Relaxed structures from a DFT study of a regular Ge-Ge bond near the interface of GeO2 on Ge(001)

They can include metastable forms and reference structures, such as a clean host or a free molecule. Learned potentials proposed many of the starting structures, and made any amorphous part.

A reaction's end (Ge124H9NO63), relaxed in r2SCAN:
197
Lattice="11.3532 0 0 0 11.3532 0 0.4811 -0.3806 28.5721" pbc="T T T"
H 4.38 9.295 0.042
O 5.01 4.892 0.106
O 5.795 0.602 0.581
O 3.181 2.872 0.806
O 8.579 8.26 0.793
H 11.155 5.462 0.981
Ge 7.216 1.395 1.317
Ge 2.03 7.453 1.271
Ge 9.761 9.509 1.298
Ge 1.99 1.688 1.41
Ge 4.296 4.073 1.505
Ge 10.201 4.395 1.517
Ge 3.876 9.19 1.462
Ge 7.462 7.141 1.665
Ge 0.212 8.443 2.643
Ge 0.212 2.792 2.743
Ge 2.962 5.673 2.749
Ge 3.08 11.215 2.676
Ge 8.621 11.226 2.653
Ge 5.935 2.834 2.825
Ge 5.749 8.394 2.854
Ge 8.773 5.635 3.023
Ge 4.511 1.294 4.145
Ge 10.102 1.309 4.081
Ge 1.555 9.924 4.134
Ge 1.578 4.235 4.194
Ge 7.21 9.895 4.175
Ge 7.29 4.209 4.312
Ge 4.42 6.948 4.277
Ge 10.244 7.093 4.262
Ge 3.055 2.767 5.531
Ge 0.155 -0.047 5.581
Ge 8.745 2.737 5.6
Ge 2.993 8.471 5.577
Ge 8.711 8.501 5.576
Ge 5.882 -0.048 5.657
Ge 0.235 5.633 5.682
Ge 5.849 5.592 5.709
Ge 1.613 1.379 6.975
Ge 10.139 4.19 7.034
Ge 7.307 7.068 7.019
Ge 4.438 9.867 7.02
Ge 10.115 9.902 7.038
Ge 7.323 1.359 7.056
Ge 4.435 4.145 7.063
Ge 1.644 7.053 7.074
Ge 3.027 -0.043 8.409
Ge 0.227 2.79 8.442
Ge 8.712 5.632 8.426
Ge 0.192 8.47 8.447
Ge 5.888 8.473 8.449
Ge 8.729 -0.042 8.487
Ge 5.896 2.77 8.467
Ge 3.059 5.616 8.479
Ge 1.637 9.887 9.846
Ge 4.462 1.345 9.855
Ge 10.168 1.387 9.884
Ge 1.626 4.201 9.895
Ge 7.307 4.228 9.863
Ge 4.496 7.039 9.884
Ge 10.113 7.054 9.861
Ge 7.308 9.885 9.893
Ge 0.224 -0.072 11.272
Ge 5.876 -0.054 11.291
Ge 3.079 2.77 11.291
Ge 8.754 2.847 11.274
Ge 5.908 5.628 11.315
Ge 0.19 5.655 11.266
Ge 3.08 8.491 11.271
Ge 8.72 8.466 11.327
Ge 7.308 1.418 12.64
Ge 1.622 7.089 12.647
Ge 1.671 1.304 12.683
Ge 4.489 4.2 12.723
Ge 10.14 4.28 12.729
Ge 10.193 9.876 12.733
Ge 7.296 7.051 12.767
Ge 4.502 9.875 12.752
Ge 8.727 0.001 14.027
Ge 0.273 2.795 13.993
Ge 3.006 5.651 14.032
Ge 5.938 2.788 14.145
Ge 3.087 -0.081 14.185
Ge 8.758 5.731 14.216
Ge 5.866 8.442 14.229
Ge 0.283 8.465 14.177
Ge 10.196 1.416 15.382
Ge 1.62 4.215 15.428
Ge 7.322 9.997 15.503
Ge 4.511 1.348 15.568
Ge 7.329 4.245 15.581
Ge 4.306 7.013 15.588
Ge 10.176 7.186 15.671
Ge 1.789 9.781 15.701
H 10.436 9.962 16.588
Ge 11.516 -0.09 16.745
Ge 9.04 3.02 16.811
Ge 3.298 3.066 16.811
Ge 11.386 5.394 16.841
Ge 5.615 5.44 16.865
Ge 5.874 -0.107 16.966
Ge 9.016 9.079 17.003
Ge 3.017 8.288 17.349
O 10.159 4.236 17.401
O 4.469 4.228 17.486
H 6.671 0.799 17.908
H 0.822 5.669 18.094
H 8.903 0.199 18.228
O 2.577 2.313 18.24
O 6.106 6.521 18.17
O 8.514 2.255 18.34
O 8.523 7.973 18.291
O 11.327 0.392 18.394
Ge 4.711 9.666 18.456
N 9.022 10.588 18.545
O 2.21 7.317 18.671
O 0.545 9.329 19.054
H 8.225 10.364 19.135
O 3.781 10.914 19.297
O 6.623 3.958 19.514
Ge 10.676 10.507 19.641
O 10.723 6.811 19.653
O 5.727 8.815 19.665
Ge 8.139 3.104 19.83
Ge 6.282 7.143 19.794
Ge 0.873 7.767 19.761
Ge 2.46 2.837 19.9
Ge 9.249 7.771 19.888
O 0.917 3.625 20.068
O 3.683 4.031 20.247
O 9.44 4.156 20.304
O 7.845 7.018 20.61
Ge 5.328 4.38 20.659
O 9.759 9.244 20.663
O 11.387 0.098 20.937
Ge 3.795 0.187 20.915
O 5.328 6.114 20.864
O 2.604 1.458 20.962
O 7.873 1.88 21.047
Ge 10.933 3.835 21.171
O 5.418 0.743 21.258
O 1.274 7.625 21.475
O 3.413 10.2 21.948
Ge 6.438 1.905 22.059
O 5.766 3.526 22.13
O 11.185 5.185 22.205
O 10.676 2.507 22.251
Ge 11.128 0.839 22.47
O 5.647 8.39 22.585
Ge 0.468 6.692 22.747
O 9.827 -0.002 23.233
Ge 4.397 9.491 23.197
O 3.25 2.669 23.476
O 10.404 7.458 23.498
O 1.135 0.801 23.59
O 6.923 1.511 23.672
O 7.669 6.396 23.735
Ge 6.094 7.176 23.803
H 3.747 3.395 23.873
O 1.692 6.296 23.943
O 4.656 6.145 24.005
O 5.014 10.837 24.124
O 3.226 8.647 24.172
Ge 1.937 2.08 24.467
Ge 6.538 0.12 24.647
Ge 9.229 6.707 24.586
Ge 3.182 6.957 24.595
O 7.881 10.356 24.736
O 0.859 3.423 24.772
Ge 9.505 -0.292 24.92
O 9.999 5.234 25.137
O 6.02 8.261 25.188
O 10.567 9.79 25.475
H 9.536 0.93 25.814
O 2.665 1.399 25.907
Ge 11.229 4.267 25.928
O 8.761 7.692 25.978
O 6.367 0.743 26.278
O 3.089 6.749 26.33
Ge 7.124 8.074 26.515
O 1.75 10.036 26.611
O 10.375 2.995 26.794
O 11.728 7.663 26.938
Ge 11.502 9.393 26.874
Ge 2.623 0.113 27.068
O 0.921 5.04 27.116
O 6.447 6.66 27.282
Ge 1.706 6.6 27.418
Ge 5.936 -0.366 27.549
O 6.921 9.511 27.497
O 4.195 10.822 27.491
O 8.125 4.373 27.661
Ge 9.364 3.245 28.211
Ge 6.97 5.453 28.44
O 10.74 9.926 28.364
O 1.773 0.707 28.481
O 8.613 1.673 28.521

A reaction's end (Ge124H9NO63), relaxed in r2SCAN:
197
Lattice="11.3532 0 0 0 11.3532 0 0.4811 -0.3806 28.5721" pbc="T T T"
H 4.364 9.253 0.041
O 5.014 4.825 0.086
O 5.805 0.531 0.627
O 3.178 2.815 0.802
O 8.587 8.219 0.766
H 11.155 5.411 0.997
Ge 7.233 1.362 1.316
Ge 2.039 7.426 1.271
Ge 9.772 9.463 1.287
Ge 1.979 1.646 1.425
Ge 4.294 4.02 1.493
Ge 10.194 4.344 1.514
Ge 3.874 9.154 1.469
Ge 7.462 7.103 1.642
Ge 0.205 8.39 2.636
Ge 8.628 11.181 2.637
Ge 0.195 2.742 2.746
Ge 2.958 5.624 2.73
Ge 3.065 11.17 2.68
Ge 5.931 2.787 2.817
Ge 5.748 8.347 2.841
Ge 8.755 5.586 3.006
Ge 4.503 1.248 4.134
Ge 10.091 1.252 4.078
Ge 1.538 9.871 4.128
Ge 1.569 4.19 4.179
Ge 10.231 7.037 4.245
Ge 7.205 9.851 4.152
Ge 7.277 4.162 4.303
Ge 4.413 6.897 4.26
Ge 3.039 2.715 5.514
Ge 8.694 8.448 5.549
Ge 8.726 2.681 5.586
Ge 2.978 8.415 5.56
Ge 0.134 11.245 5.576
Ge 5.869 11.248 5.634
Ge 5.832 5.537 5.698
Ge 0.217 5.577 5.666
Ge 1.592 1.324 6.951
Ge 7.3 1.298 7.037
Ge 4.414 4.091 7.048
Ge 10.123 4.13 7.014
Ge 7.294 7.018 6.994
Ge 4.42 9.815 6.995
Ge 10.086 9.834 7.025
Ge 1.625 6.997 7.053
Ge 3.002 -0.098 8.379
Ge 0.204 2.725 8.42
Ge 5.866 2.7 8.444
Ge 8.695 5.576 8.396
Ge 0.165 8.401 8.429
Ge 5.861 8.411 8.418
Ge 8.692 -0.112 8.47
Ge 3.027 5.555 8.46
Ge 4.414 1.292 9.837
Ge 10.141 1.311 9.849
Ge 7.284 4.167 9.815
Ge 1.611 9.826 9.808
Ge 1.601 4.134 9.875
Ge 4.468 6.982 9.852
Ge 10.102 6.972 9.851
Ge 7.259 9.817 9.876
Ge 0.212 -0.132 11.237
Ge 8.725 2.779 11.218
Ge 3.04 8.428 11.235
Ge 5.794 -0.133 11.264
Ge 3.04 2.721 11.292
Ge 5.869 5.545 11.26
Ge 11.527 5.561 11.272
Ge 8.689 8.388 11.282
Ge 7.229 1.376 12.541
Ge 1.629 6.999 12.632
Ge 1.63 1.251 12.678
Ge 10.126 4.147 12.716
Ge 4.448 4.17 12.722
Ge 7.255 6.956 12.692
Ge 10.166 9.806 12.661
Ge 4.4 9.82 12.751
Ge 8.669 -0.029 13.863
Ge 5.883 2.718 14.096
Ge 11.588 2.676 14.063
Ge 3.03 5.637 14.109
Ge 8.69 5.576 14.124
Ge 5.795 8.33 14.118
Ge 0.272 8.386 14.109
Ge 2.955 -0.146 14.226
Ge 7.343 9.83 15.238
Ge 10.092 1.246 15.38
Ge 4.466 1.291 15.543
Ge 1.644 4.129 15.455
Ge 7.29 4.133 15.546
Ge 10.195 6.944 15.505
Ge 4.298 7.09 15.685
Ge 1.624 9.721 15.747
Ge 9.202 8.927 16.514
Ge 6.052 -0.132 16.701
Ge 10.934 10.734 16.683
Ge 8.997 2.893 16.818
Ge 5.677 5.44 16.843
Ge 3.346 3.054 16.887
Ge 11.381 5.277 16.855
H 7.016 0.818 17.422
O 10.161 4.093 17.377
Ge 3.166 8.61 17.432
O 4.507 4.257 17.514
H 0.67 5.72 18.15
O 6.62 6.201 18.17
O 8.498 8.768 18.166
O 10.741 0.079 18.33
O 8.508 2.16 18.381
O 2.572 2.443 18.367
O 2.225 7.536 18.622
Ge 5.152 9.961 18.596
H 7.67 10.354 19.168
O 4.04 -0.242 19.369
O 10.813 7.456 19.362
O 5.357 8.418 19.492
O 6.593 3.72 19.586
Ge 6.433 7.068 19.675
Ge 9.3 8.29 19.651
N 6.84 10.612 19.697
Ge 1.08 8.044 19.836
O 1.138 9.794 19.767
H 6.884 0.254 19.89
Ge 8.18 3.003 19.864
Ge 11.051 10.774 19.906
Ge 2.531 2.96 20.028
O 0.995 3.732 20.307
O 9.472 4.082 20.293
O 3.762 4.147 20.393
O 8 7.434 20.426
O 9.717 9.775 20.505
H 6.887 10.139 20.597
Ge 5.442 4.363 20.756
O 11.345 0.772 20.933
O 5.697 6.074 20.925
Ge 3.872 0.283 21.012
O 2.693 1.554 21.056
O 7.937 1.843 21.168
Ge 10.913 3.932 21.279
O 5.46 0.799 21.547
O 1.334 7.627 21.518
O 10.945 5.475 22.039
O 3.443 10.268 21.992
Ge 6.536 1.982 22.232
O 5.884 3.599 22.276
Ge 11.178 1.125 22.635
O 10.686 2.797 22.581
O 5.685 8.487 22.585
Ge 0.478 6.755 22.782
O 9.977 0.049 23.249
Ge 4.407 9.533 23.246
O 3.382 2.79 23.566
O 10.489 7.579 23.604
O 1.232 0.967 23.667
O 7.737 6.481 23.668
O 7 1.569 23.84
Ge 6.141 7.22 23.752
O 1.737 6.244 23.89
O 4.704 6.174 23.928
H 3.9 3.505 23.955
O 3.235 8.633 24.168
O 5.022 10.85 24.223
Ge 2.077 2.209 24.568
Ge 9.27 6.753 24.589
Ge 3.216 6.93 24.561
Ge 6.562 0.123 24.718
O 7.918 10.371 24.661
Ge 9.525 -0.264 24.917
O 0.999 3.544 24.868
O 10.056 5.258 25.069
O 6.049 8.252 25.177
O 10.52 9.794 25.51
H 9.519 0.967 25.796
O 2.804 1.488 25.983
Ge 11.239 4.312 25.959
O 8.764 7.652 26.018
O 3.118 6.661 26.286
O 6.427 0.692 26.363
Ge 7.117 8.018 26.529
O 1.729 10.164 26.478
O 10.377 3.006 26.761
O 0.478 7.713 26.849
Ge 11.543 9.43 26.855
Ge 2.66 0.146 27.076
O 0.856 5.098 27.195
O 6.419 6.597 27.255
Ge 1.746 6.615 27.412
O 6.926 9.451 27.513
O 4.198 10.775 27.497
O 8.131 4.345 27.636
Ge 5.939 10.923 27.6
Ge 9.364 3.214 28.195
Ge 6.961 5.404 28.425
O 10.81 9.896 28.379
O 1.77 0.67 28.487
O 8.604 1.642 28.498

A reaction's end (Ge124H9NO63), relaxed in r2SCAN:
197
Lattice="11.3532 0 0 0 11.3532 0 0.4811 -0.3806 28.5721" pbc="T T T"
H 4.349 9.264 0.036
O 5 4.853 0.091
O 5.799 0.575 0.575
O 3.158 2.845 0.8
O 8.576 8.246 0.772
H 11.135 5.453 1.002
Ge 7.219 1.38 1.298
Ge 2.032 7.443 1.286
Ge 9.763 9.483 1.304
Ge 1.964 1.669 1.414
Ge 4.279 4.044 1.492
Ge 10.177 4.38 1.512
Ge 3.859 9.175 1.463
Ge 7.448 7.126 1.636
Ge 0.193 8.408 2.644
Ge 8.605 11.202 2.636
Ge 0.177 2.77 2.73
Ge 2.946 5.645 2.737
Ge 3.05 11.194 2.67
Ge 5.916 2.804 2.805
Ge 5.73 8.369 2.832
Ge 8.737 5.613 3.005
Ge 4.482 1.272 4.125
Ge 10.071 1.285 4.065
Ge 1.522 9.902 4.12
Ge 7.177 9.874 4.146
Ge 1.545 4.214 4.172
Ge 10.208 7.063 4.246
Ge 7.254 4.187 4.293
Ge 4.396 6.926 4.258
Ge 3.015 2.741 5.502
Ge 8.665 8.474 5.542
Ge 0.116 -0.073 5.561
Ge 8.705 2.71 5.574
Ge 2.957 8.445 5.551
Ge 5.844 11.274 5.628
Ge 0.192 5.602 5.66
Ge 5.811 5.564 5.689
Ge 1.57 1.354 6.946
Ge 7.277 1.329 7.022
Ge 4.387 4.12 7.031
Ge 10.094 4.161 7.007
Ge 1.595 7.032 7.038
Ge 7.267 7.041 6.992
Ge 4.394 9.843 6.991
Ge 10.053 9.876 6.997
Ge 2.979 -0.068 8.376
Ge 5.84 2.733 8.422
Ge 0.174 2.756 8.409
Ge 3 5.589 8.436
Ge 8.66 5.595 8.398
Ge 5.837 8.442 8.412
Ge 11.472 8.441 8.395
Ge 8.674 -0.073 8.453
Ge 4.409 1.323 9.823
Ge 10.105 1.356 9.846
Ge 1.571 4.173 9.849
Ge 7.244 4.181 9.819
Ge 4.435 7.008 9.835
Ge 10.062 7.02 9.826
Ge 1.549 9.865 9.776
Ge 7.243 9.858 9.856
Ge 11.526 -0.085 11.228
Ge 3.022 2.757 11.249
Ge 8.676 2.794 11.239
Ge 11.483 5.606 11.225
Ge 2.971 8.455 11.175
Ge 5.813 -0.08 11.258
Ge 5.827 5.568 11.254
Ge 8.649 8.428 11.275
Ge 1.596 1.328 12.64
Ge 7.237 1.379 12.636
Ge 1.583 7.024 12.592
Ge 4.334 9.869 12.636
Ge 4.417 4.171 12.713
Ge 10.07 4.224 12.677
Ge 7.2 6.994 12.681
Ge 10.108 9.867 12.652
Ge 8.705 -0.004 14.006
Ge 11.54 2.766 13.992
Ge 5.632 8.347 14.02
Ge 0.239 8.453 14.038
Ge 3 -0.052 14.133
Ge 5.855 2.76 14.141
Ge 2.946 5.619 14.057
Ge 8.647 5.637 14.128
Ge 7.093 9.845 15.188
Ge 10.323 1.266 15.444
Ge 1.569 4.165 15.45
Ge 10.197 7.046 15.454
Ge 4.441 1.319 15.592
Ge 7.285 4.169 15.584
Ge 4.249 6.999 15.612
Ge 1.662 9.793 15.572
Ge 8.713 8.662 16.522
Ge 9.041 2.903 16.746
Ge 5.887 -0.212 16.831
H 8.789 -0.208 16.766
Ge 11.317 5.357 16.846
Ge 3.25 3.06 16.892
Ge 5.626 5.445 16.887
Ge 11.286 10.721 16.994
N 9.352 10.388 17.144
O 10.022 4.253 17.331
Ge 2.934 8.387 17.283
O 4.463 4.228 17.468
H 6.854 0.629 17.673
H 11.367 9.273 17.757
H 0.574 5.803 18.155
O 8.353 8.096 18.159
H 9.197 10.406 18.159
O 8.56 2.137 18.297
O 6.165 6.416 18.266
O 2.467 2.519 18.383
Ge 4.681 9.698 18.397
O 11.454 0.375 18.454
O 2.094 7.499 18.654
O 3.907 11.045 19.248
O 6.799 3.892 19.535
O 5.572 8.792 19.648
O 10.736 7.384 19.712
Ge 9.232 8.265 19.674
Ge 8.297 2.985 19.801
Ge 6.375 7.236 19.803
Ge 11.2 10.834 19.934
Ge 1.034 7.973 19.979
O 9.624 9.976 19.97
Ge 2.612 2.951 20.07
O 9.675 3.967 20.209
O 1.139 9.701 20.194
O 3.903 4.111 20.268
O 1.162 3.769 20.569
O 7.942 7.541 20.601
Ge 5.559 4.389 20.698
Ge 3.952 0.199 20.909
O 11.343 0.779 21.046
O 2.816 1.511 21.036
O 5.69 6.11 20.986
O 8.052 1.845 21.104
O 5.585 0.688 21.292
Ge 10.972 3.867 21.374
O 1.461 7.361 21.561
O 3.511 10.197 21.902
Ge 6.593 1.872 22.075
O 5.93 3.494 22.16
O 10.888 5.384 22.191
O 5.69 8.383 22.573
Ge 11.166 1.097 22.742
O 10.654 2.759 22.685
Ge 0.489 6.66 22.853
Ge 4.428 9.465 23.184
O 9.985 -0.019 23.315
O 3.388 2.787 23.552
O 10.506 7.559 23.621
O 1.243 0.944 23.738
O 7.011 1.468 23.704
O 7.742 6.419 23.708
Ge 6.141 7.153 23.768
H 3.914 3.506 23.925
O 4.701 6.114 23.988
O 1.714 6.205 24.026
O 3.234 8.592 24.113
O 5.021 10.805 24.143
Ge 6.554 0.079 24.647
Ge 2.108 2.208 24.585
Ge 9.277 6.737 24.606
Ge 3.224 6.913 24.598
O 7.903 10.314 24.692
O 1.025 3.536 24.895
Ge 9.497 -0.313 24.974
O 10.076 5.267 25.134
O 6.039 8.229 25.164
O 10.5 9.755 25.567
H 9.475 0.922 25.849
O 2.854 1.498 25.997
Ge 11.276 4.316 25.983
O 8.757 7.645 26.027
O 6.395 0.691 26.281
O 3.147 6.732 26.34
Ge 7.111 8.029 26.516
O 1.723 10.173 26.477
O 10.401 3.016 26.786
O 0.475 7.715 26.932
Ge 11.551 9.432 26.896
Ge 2.667 0.149 27.072
O 0.909 5.093 27.215
O 6.406 6.621 27.266
Ge 1.767 6.624 27.443
O 6.916 9.466 27.498
O 4.2 10.77 27.492
O 8.113 4.351 27.632
Ge 5.94 10.945 27.551
Ge 9.361 3.238 28.193
Ge 6.953 5.422 28.42
O 10.826 9.929 28.415
O 1.77 0.678 28.478
O 8.616 1.66 28.499

A reaction's end (Ge124H9NO63), relaxed in r2SCAN:
197
Lattice="11.3532 0 0 0 11.3532 0 0.4811 -0.3806 28.5721" pbc="T T T"
H 4.364 9.254 0.041
O 5.014 4.825 0.086
O 5.805 0.531 0.627
O 3.178 2.815 0.802
O 8.587 8.219 0.766
H 11.155 5.412 0.997
Ge 7.233 1.362 1.317
Ge 2.039 7.426 1.271
Ge 9.772 9.463 1.287
Ge 1.979 1.647 1.425
Ge 4.294 4.021 1.493
Ge 10.194 4.345 1.514
Ge 3.874 9.155 1.469
Ge 7.462 7.104 1.642
Ge 0.205 8.39 2.636
Ge 8.629 11.181 2.637
Ge 0.195 2.743 2.745
Ge 2.958 5.624 2.73
Ge 3.065 11.17 2.68
Ge 5.931 2.788 2.817
Ge 5.748 8.348 2.841
Ge 8.755 5.586 3.006
Ge 4.503 1.248 4.134
Ge 10.092 1.252 4.078
Ge 1.539 9.871 4.128
Ge 1.569 4.191 4.179
Ge 10.231 7.037 4.245
Ge 7.205 9.851 4.152
Ge 7.277 4.162 4.303
Ge 4.414 6.898 4.26
Ge 3.04 2.716 5.514
Ge 8.695 8.449 5.549
Ge 8.727 2.681 5.586
Ge 2.978 8.415 5.56
Ge 0.134 11.245 5.576
Ge 5.869 11.249 5.634
Ge 5.832 5.537 5.698
Ge 0.218 5.578 5.666
Ge 1.592 1.324 6.951
Ge 7.301 1.298 7.037
Ge 4.414 4.091 7.048
Ge 10.123 4.131 7.014
Ge 7.294 7.018 6.994
Ge 4.421 9.816 6.995
Ge 10.086 9.835 7.025
Ge 1.625 6.997 7.053
Ge 3.002 -0.097 8.379
Ge 0.204 2.726 8.42
Ge 5.867 2.701 8.444
Ge 8.695 5.576 8.396
Ge 0.166 8.402 8.429
Ge 5.862 8.412 8.417
Ge 8.693 -0.112 8.469
Ge 3.028 5.556 8.46
Ge 4.414 1.292 9.837
Ge 10.142 1.311 9.849
Ge 7.284 4.167 9.814
Ge 1.612 9.827 9.808
Ge 1.601 4.134 9.875
Ge 4.469 6.983 9.852
Ge 10.103 6.972 9.851
Ge 7.26 9.817 9.876
Ge 0.212 -0.132 11.237
Ge 8.726 2.779 11.217
Ge 3.041 8.429 11.235
Ge 5.794 -0.133 11.264
Ge 3.041 2.722 11.292
Ge 5.869 5.545 11.26
Ge 11.527 5.561 11.272
Ge 8.689 8.388 11.282
Ge 7.229 1.376 12.541
Ge 1.629 6.999 12.632
Ge 1.631 1.251 12.678
Ge 10.126 4.147 12.716
Ge 4.449 4.17 12.722
Ge 7.256 6.956 12.692
Ge 10.166 9.806 12.661
Ge 4.4 9.821 12.751
Ge 8.67 -0.029 13.863
Ge 5.883 2.718 14.096
Ge 11.588 2.676 14.062
Ge 3.03 5.637 14.109
Ge 8.69 5.576 14.124
Ge 5.796 8.33 14.118
Ge 0.273 8.386 14.109
Ge 2.956 -0.146 14.226
Ge 7.343 9.83 15.238
Ge 10.093 1.246 15.38
Ge 4.467 1.291 15.543
Ge 1.645 4.129 15.455
Ge 7.29 4.133 15.546
Ge 10.196 6.944 15.505
Ge 4.298 7.09 15.685
Ge 1.625 9.722 15.747
Ge 9.202 8.927 16.514
Ge 6.053 -0.132 16.701
Ge 10.935 10.733 16.682
Ge 8.998 2.893 16.818
Ge 5.677 5.44 16.842
Ge 3.347 3.054 16.886
Ge 11.382 5.277 16.855
H 7.017 0.818 17.421
O 10.162 4.093 17.377
Ge 3.166 8.61 17.431
O 4.508 4.256 17.514
H 0.671 5.718 18.15
O 6.621 6.201 18.169
O 8.498 8.768 18.166
O 10.741 0.079 18.33
O 8.508 2.16 18.381
O 2.572 2.443 18.366
O 2.225 7.536 18.621
Ge 5.152 9.961 18.596
H 7.67 10.357 19.169
O 4.039 -0.243 19.368
O 10.812 7.457 19.361
O 5.356 8.418 19.491
O 6.594 3.721 19.586
Ge 6.433 7.068 19.674
Ge 9.3 8.29 19.651
N 6.839 10.612 19.698
Ge 1.08 8.044 19.835
O 1.138 9.794 19.766
H 6.881 0.254 19.892
Ge 8.181 3.003 19.864
Ge 11.051 10.774 19.906
Ge 2.531 2.961 20.027
O 0.996 3.733 20.307
O 9.473 4.082 20.292
O 3.762 4.147 20.392
O 8 7.434 20.426
O 9.717 9.775 20.505
H 6.887 10.138 20.597
Ge 5.442 4.363 20.756
O 11.346 0.772 20.932
O 5.697 6.074 20.925
Ge 3.873 0.283 21.011
O 2.693 1.554 21.055
O 7.938 1.844 21.169
Ge 10.914 3.932 21.279
O 5.46 0.8 21.544
O 1.334 7.628 21.518
O 10.945 5.476 22.039
O 3.443 10.268 21.992
Ge 6.536 1.982 22.232
O 5.884 3.6 22.276
Ge 11.179 1.125 22.635
O 10.687 2.797 22.581
O 5.684 8.487 22.585
Ge 0.477 6.755 22.782
O 9.978 0.049 23.249
Ge 4.407 9.534 23.246
O 3.382 2.791 23.565
O 10.489 7.58 23.604
O 1.232 0.967 23.667
O 7.737 6.481 23.668
O 6.999 1.569 23.84
Ge 6.14 7.22 23.752
O 1.737 6.244 23.89
O 4.704 6.174 23.928
H 3.9 3.506 23.954
O 3.234 8.633 24.168
O 5.022 10.85 24.222
Ge 2.077 2.209 24.568
Ge 9.27 6.753 24.589
Ge 3.215 6.931 24.561
Ge 6.562 0.123 24.718
O 7.918 10.372 24.66
Ge 9.525 -0.264 24.917
O 0.999 3.544 24.869
O 10.056 5.258 25.069
O 6.049 8.252 25.177
O 10.519 9.794 25.511
H 9.519 0.968 25.796
O 2.806 1.488 25.983
Ge 11.239 4.313 25.959
O 8.764 7.652 26.018
O 3.118 6.662 26.286
O 6.427 0.692 26.363
Ge 7.117 8.018 26.529
O 1.729 10.166 26.477
O 10.377 3.006 26.761
O 0.478 7.714 26.849
Ge 11.543 9.431 26.855
Ge 2.66 0.147 27.076
O 0.856 5.099 27.194
O 6.419 6.597 27.255
Ge 1.747 6.616 27.412
O 6.926 9.452 27.513
O 4.198 10.776 27.497
O 8.131 4.346 27.636
Ge 5.939 10.923 27.6
Ge 9.364 3.215 28.195
Ge 6.961 5.405 28.425
O 10.811 9.897 28.379
O 1.77 0.671 28.486
O 8.604 1.643 28.498
